Relaxed structures from a DFT study of CH3N(CH)CH3 adsorbed on Al-terminated Al3Ti(110)

They can include metastable forms and reference structures, such as a clean host or a free molecule. Learned potentials proposed many of the starting structures, and made any amorphous part.

A slab (Al66C3H7NTi18), relaxed in rev-vdW-DF2 with the first 48 atoms held:
95
Lattice="10.842 0 0 -2.7105 12.9145 0 0 0 25" pbc="T T F"
Al 1.355 2.152 6
Al 4.066 2.152 6
Al 6.776 2.152 6
Al 9.487 2.152 6
Al -1.355 6.457 6
Al 1.355 6.457 6
Al 4.066 6.457 6
Al 6.776 6.457 6
Al -1.355 10.762 6
Al 1.355 10.762 6
Al 4.066 10.762 6
Al 6.776 10.762 6
Al 0 0 7.355
Ti 2.711 0 7.355
Al 5.421 0 7.355
Ti 8.132 0 7.355
Ti 0 4.305 7.355
Al 2.71 4.305 7.355
Ti 5.421 4.305 7.355
Al 8.132 4.305 7.355
Al 0 8.61 7.355
Ti 2.711 8.61 7.355
Al 5.421 8.61 7.355
Ti 8.131 8.61 7.355
Al 1.355 2.152 8.71
Al 4.066 2.152 8.71
Al 6.776 2.152 8.71
Al 9.487 2.152 8.71
Al -1.355 6.457 8.71
Al 1.355 6.457 8.71
Al 4.066 6.457 8.71
Al 6.776 6.457 8.71
Al -1.355 10.762 8.71
Al 1.355 10.762 8.71
Al 4.066 10.762 8.71
Al 6.776 10.762 8.71
Ti 0 0 10.066
Al 2.711 0 10.066
Ti 5.421 0 10.066
Al 8.132 0 10.066
Al 0 4.305 10.066
Ti 2.71 4.305 10.066
Al 5.421 4.305 10.066
Ti 8.132 4.305 10.066
Ti 0 8.61 10.066
Al 2.711 8.61 10.066
Ti 5.421 8.61 10.066
Al 8.131 8.61 10.066
Al 1.364 2.159 11.409
Al 4.07 2.154 11.405
Al 6.78 2.154 11.411
Al 9.488 2.153 11.41
Al 4.069 6.443 11.448
Al 1.354 6.456 11.392
Al 6.767 6.452 11.415
Al 9.48 6.453 11.39
Al -1.357 10.765 11.405
Al 1.357 10.769 11.403
Al 4.067 10.76 11.405
Al 6.777 10.758 11.405
Ti 2.713 -0.001 12.779
Ti 0.008 4.293 12.762
Ti 2.701 8.615 12.767
Ti 8.143 8.607 12.767
Ti 5.428 12.898 12.784
Al 2.71 4.316 12.931
Ti 5.448 4.362 12.918
Al 0.004 8.628 12.939
Al 5.425 8.573 12.926
Al 8.156 4.29 12.952
Al -2.705 12.901 12.966
Al 2.715 12.901 12.952
Al 4.062 2.122 14.048
Al 1.3 6.446 14.036
Al -1.299 6.457 14.02
Al 1.362 2.14 14.063
Al 6.792 2.115 14.058
Al 9.497 2.131 14.068
Al 6.92 6.487 14.11
Al 4.064 10.75 14.058
Al 6.783 10.737 14.059
Al -1.355 10.751 14.058
Al 1.356 10.76 14.059
Al 3.892 6.595 14.155
C 5.217 5.515 15.097
H 4.824 4.612 15.588
N 6.298 6.144 15.942
H 7.421 4.359 16.048
H 5.333 8.005 16.216
C 7.054 5.147 16.721
C 5.84 7.239 16.818
H 7.909 5.63 17.216
H 6.709 7.696 17.316
H 6.396 4.692 17.483
H 5.136 6.849 17.574

A slab (Al66C3H7NTi18), relaxed in rev-vdW-DF2 with the first 48 atoms held:
95
Lattice="10.842 0 0 -2.7105 12.9145 0 0 0 25" pbc="T T F"
Al 1.355 2.152 6
Al 4.066 2.152 6
Al 6.776 2.152 6
Al 9.487 2.152 6
Al -1.355 6.457 6
Al 1.355 6.457 6
Al 4.066 6.457 6
Al 6.776 6.457 6
Al -1.355 10.762 6
Al 1.355 10.762 6
Al 4.066 10.762 6
Al 6.776 10.762 6
Al 0 0 7.355
Ti 2.711 0 7.355
Al 5.421 0 7.355
Ti 8.132 0 7.355
Ti 0 4.305 7.355
Al 2.71 4.305 7.355
Ti 5.421 4.305 7.355
Al 8.132 4.305 7.355
Al 0 8.61 7.355
Ti 2.711 8.61 7.355
Al 5.421 8.61 7.355
Ti 8.131 8.61 7.355
Al 1.355 2.152 8.71
Al 4.066 2.152 8.71
Al 6.776 2.152 8.71
Al 9.487 2.152 8.71
Al -1.355 6.457 8.71
Al 1.355 6.457 8.71
Al 4.066 6.457 8.71
Al 6.776 6.457 8.71
Al -1.355 10.762 8.71
Al 1.355 10.762 8.71
Al 4.066 10.762 8.71
Al 6.776 10.762 8.71
Ti 0 0 10.066
Al 2.711 0 10.066
Ti 5.421 0 10.066
Al 8.132 0 10.066
Al 0 4.305 10.066
Ti 2.71 4.305 10.066
Al 5.421 4.305 10.066
Ti 8.132 4.305 10.066
Ti 0 8.61 10.066
Al 2.711 8.61 10.066
Ti 5.421 8.61 10.066
Al 8.131 8.61 10.066
Al 1.36 2.157 11.4
Al 9.482 2.156 11.401
Al 1.361 6.447 11.412
Al 4.064 6.448 11.393
Al 6.778 6.448 11.394
Al 9.481 6.447 11.411
Al -1.354 10.757 11.403
Al 1.353 10.762 11.403
Al 4.065 10.763 11.405
Al 6.776 10.759 11.403
Al 4.075 2.178 11.469
Al 6.766 2.177 11.469
Ti -0.001 4.305 12.778
Ti 2.703 8.634 12.777
Ti 8.138 8.623 12.769
Ti -0.016 12.894 12.752
Ti 5.436 12.895 12.756
Al 5.422 8.66 12.927
Al 2.709 12.883 12.869
Al 8.132 12.893 12.929
Al 2.712 4.283 12.969
Ti 5.42 4.318 13.005
Al 8.129 4.284 12.969
Al -0.002 8.62 12.962
Al 1.309 2.135 14.048
Al 9.53 2.136 14.049
Al 6.804 6.549 14.014
Al 4.036 6.551 14.014
Al 3.918 1.959 14.15
Al 6.921 1.962 14.149
Al -1.349 6.472 14.06
Al 1.348 6.475 14.061
Al -1.355 10.767 14.059
Al 1.342 10.771 14.063
Al 4.07 10.775 14.07
Al 6.783 10.771 14.064
C 5.419 2.52 15.341
N 5.417 3.96 15.66
H 3.314 4.075 15.906
H 7.52 4.078 15.908
H 5.42 1.886 16.261
C 4.233 4.338 16.448
C 6.6 4.34 16.45
H 4.234 5.425 16.641
H 6.597 5.426 16.642
H 4.237 3.81 17.423
H 6.596 3.812 17.424

A slab (Al66C3H7NTi18), relaxed in rev-vdW-DF2 with the first 48 atoms held:
95
Lattice="10.842 0 0 -2.7105 12.9145 0 0 0 25" pbc="T T F"
Al 1.355 2.152 6
Al 4.066 2.152 6
Al 6.776 2.152 6
Al 9.487 2.152 6
Al -1.355 6.457 6
Al 1.355 6.457 6
Al 4.066 6.457 6
Al 6.776 6.457 6
Al -1.355 10.762 6
Al 1.355 10.762 6
Al 4.066 10.762 6
Al 6.776 10.762 6
Al 0 0 7.355
Ti 2.711 0 7.355
Al 5.421 0 7.355
Ti 8.132 0 7.355
Ti 0 4.305 7.355
Al 2.71 4.305 7.355
Ti 5.421 4.305 7.355
Al 8.132 4.305 7.355
Al 0 8.61 7.355
Ti 2.711 8.61 7.355
Al 5.421 8.61 7.355
Ti 8.131 8.61 7.355
Al 1.355 2.152 8.71
Al 4.066 2.152 8.71
Al 6.776 2.152 8.71
Al 9.487 2.152 8.71
Al -1.355 6.457 8.71
Al 1.355 6.457 8.71
Al 4.066 6.457 8.71
Al 6.776 6.457 8.71
Al -1.355 10.762 8.71
Al 1.355 10.762 8.71
Al 4.066 10.762 8.71
Al 6.776 10.762 8.71
Ti 0 0 10.066
Al 2.711 0 10.066
Ti 5.421 0 10.066
Al 8.132 0 10.066
Al 0 4.305 10.066
Ti 2.71 4.305 10.066
Al 5.421 4.305 10.066
Ti 8.132 4.305 10.066
Ti 0 8.61 10.066
Al 2.711 8.61 10.066
Ti 5.421 8.61 10.066
Al 8.131 8.61 10.066
Al 1.355 2.148 11.404
Al 4.068 2.149 11.402
Al 6.776 2.155 11.402
Al 9.487 2.157 11.407
Al 1.349 6.465 11.407
Al 4.072 6.465 11.406
Al 6.781 6.479 11.441
Al 9.481 6.477 11.437
Al -1.344 10.758 11.387
Al 1.352 10.751 11.414
Al 4.07 10.751 11.415
Al 6.765 10.758 11.386
Ti 2.718 0.012 12.774
Ti 8.129 0.026 12.783
Ti 0.017 4.292 12.759
Ti 5.407 4.287 12.757
Ti 2.712 8.623 12.767
Al 0.004 0.056 12.942
Al 2.713 4.29 12.938
Al 8.133 4.3 12.883
Al 0.008 8.611 12.947
Al 5.417 8.608 12.949
Al 5.421 0.015 12.962
Ti 8.133 8.493 13.288
Al -1.323 10.863 14.017
Al 6.747 10.865 14.016
Al 1.365 2.165 14.064
Al 4.067 2.16 14.058
Al 6.766 2.165 14.059
Al 9.495 2.168 14.066
Al -1.133 6.303 14.094
Al 6.559 6.299 14.099
Al 1.426 6.461 14.055
Al 4 6.459 14.055
Al 1.367 10.782 14.065
Al 4.062 10.783 14.064
C 8.133 7.008 15.142
N 8.134 8.358 15.677
H 8.144 6.22 15.935
H -0.603 8.43 15.919
H 6.03 8.434 15.921
C -1.514 8.667 16.485
C 6.942 8.671 16.485
H -1.506 9.737 16.747
H 6.937 9.743 16.742
H -1.527 8.073 17.419
H 6.955 8.082 17.422
